Relaxed crystal structures

CsAgNpS3 (Cmcm), relaxed in r2SCAN:
{"group": "Cmcm", "cell": {"a": 4.131, "b": 15.376, "c": 10.534}, "sites": [["Cs", "4c", 0, 0.2599, 0.25], ["Ag", "4c", 0, 0.5443, 0.25], ["Np", "4a", 0, 0, 0], ["S", "4c", 0, 0.947, 0.25], ["S", "8f", 0, 0.3855, 0.5384]]}

KAgNpS3 (Cmcm), relaxed in r2SCAN:
{"group": "Cmcm", "cell": {"a": 4.103, "b": 14.028, "c": 10.49}, "sites": [["K", "4c", 0, 0.2612, 0.25], ["Ag", "4c", 0, 0.5466, 0.25], ["Np", "4a", 0, 0, 0], ["S", "4c", 0, 0.9382, 0.25], ["S", "8f", 0, 0.3743, 0.5404]]}

SrCuNpN3 (Cmcm), relaxed in r2SCAN:
{"group": "Cmcm", "cell": {"a": 3.506, "b": 11.503, "c": 8.628}, "sites": [["Sr", "4c", 0, 0.2831, 0.25], ["Cu", "4c", 0, 0.5642, 0.25], ["Np", "4a", 0, 0, 0], ["N", "4c", 0, 0.9532, 0.25], ["N", "8f", 0, 0.3864, 0.5382]]}

BaBeNpN3 (Cmcm), relaxed in r2SCAN:
{"group": "Cmcm", "cell": {"a": 3.489, "b": 12.025, "c": 8.583}, "sites": [["Ba", "4c", 0, 0.2627, 0.25], ["Be", "4c", 0, 0.5433, 0.25], ["Np", "4a", 0, 0, 0], ["N", "4c", 0, 0.9524, 0.25], ["N", "8f", 0, 0.3933, 0.576]]}

BaZnNpN3 (P21/m), relaxed in r2SCAN:
{"group": "P2_1/m", "cell": {"a": 3.567, "b": 9.081, "c": 6.274, "beta": 105.26}, "sites": [["Ba", "2e", 0.2772, 0.25, 0.5367], ["Zn", "2e", 0.5458, 0.25, 0.0676], ["Np", "2a", 0, 0, 0], ["N", "2e", 0.9568, 0.25, 0.8866], ["N", "4f", 0.3431, 0.5555, 0.7838]]}

BaAlNpN3 (Cmcm), relaxed in r2SCAN:
{"group": "Cmcm", "cell": {"a": 3.496, "b": 12.204, "c": 9.71}, "sites": [["Ba", "4c", 0, 0.2485, 0.25], ["Al", "4c", 0, 0.5219, 0.25], ["Np", "4a", 0, 0, 0], ["N", "4c", 0, 0.9455, 0.25], ["N", "8f", 0, 0.397, 0.5876]]}

LiSrNpN3 (Cmcm), relaxed in r2SCAN:
{"group": "Cmcm", "cell": {"a": 3.464, "b": 11.173, "c": 8.514}, "sites": [["Sr", "4c", 0, 0.2684, 0.25], ["Li", "4c", 0, 0.5357, 0.25], ["Np", "4a", 0, 0, 0], ["N", "4c", 0, 0.947, 0.25], ["N", "8f", 0, 0.3872, 0.5473]]}

LiBaNpN3 (Cmcm), relaxed in r2SCAN:
{"group": "Cmcm", "cell": {"a": 3.495, "b": 11.859, "c": 8.578}, "sites": [["Ba", "4c", 0, 0.2684, 0.25], ["Li", "4c", 0, 0.5373, 0.25], ["Np", "4a", 0, 0, 0], ["N", "4c", 0, 0.9554, 0.25], ["N", "8f", 0, 0.3929, 0.5423]]}

BaAgNpN3 (Cmcm), relaxed in r2SCAN:
{"group": "Cmcm", "cell": {"a": 3.568, "b": 13.415, "c": 8.777}, "sites": [["Ba", "4c", 0, 0.3081, 0.25], ["Ag", "4c", 0, 0.5961, 0.25], ["Np", "4a", 0, 0, 0], ["N", "4c", 0, 0.9646, 0.25], ["N", "8f", 0, 0.4013, 0.5132]]}

BaNiNpN3 (Cmcm), relaxed in r2SCAN:
{"group": "Cmcm", "cell": {"a": 3.505, "b": 11.866, "c": 8.857}, "sites": [["Ba", "4c", 0, 0.2714, 0.25], ["Ni", "4c", 0, 0.5438, 0.25], ["Np", "4a", 0, 0, 0], ["N", "4c", 0, 0.9594, 0.25], ["N", "8f", 0, 0.392, 0.5488]]}

BaCuNpS3 (Cmcm), relaxed in r2SCAN:
{"group": "Cmcm", "cell": {"a": 4.08, "b": 13.534, "c": 10.524}, "sites": [["Ba", "4c", 0, 0.2561, 0.25], ["Cu", "4c", 0, 0.5322, 0.25], ["Np", "4a", 0, 0, 0], ["S", "4c", 0, 0.9338, 0.25], ["S", "8f", 0, 0.3669, 0.5709]]}
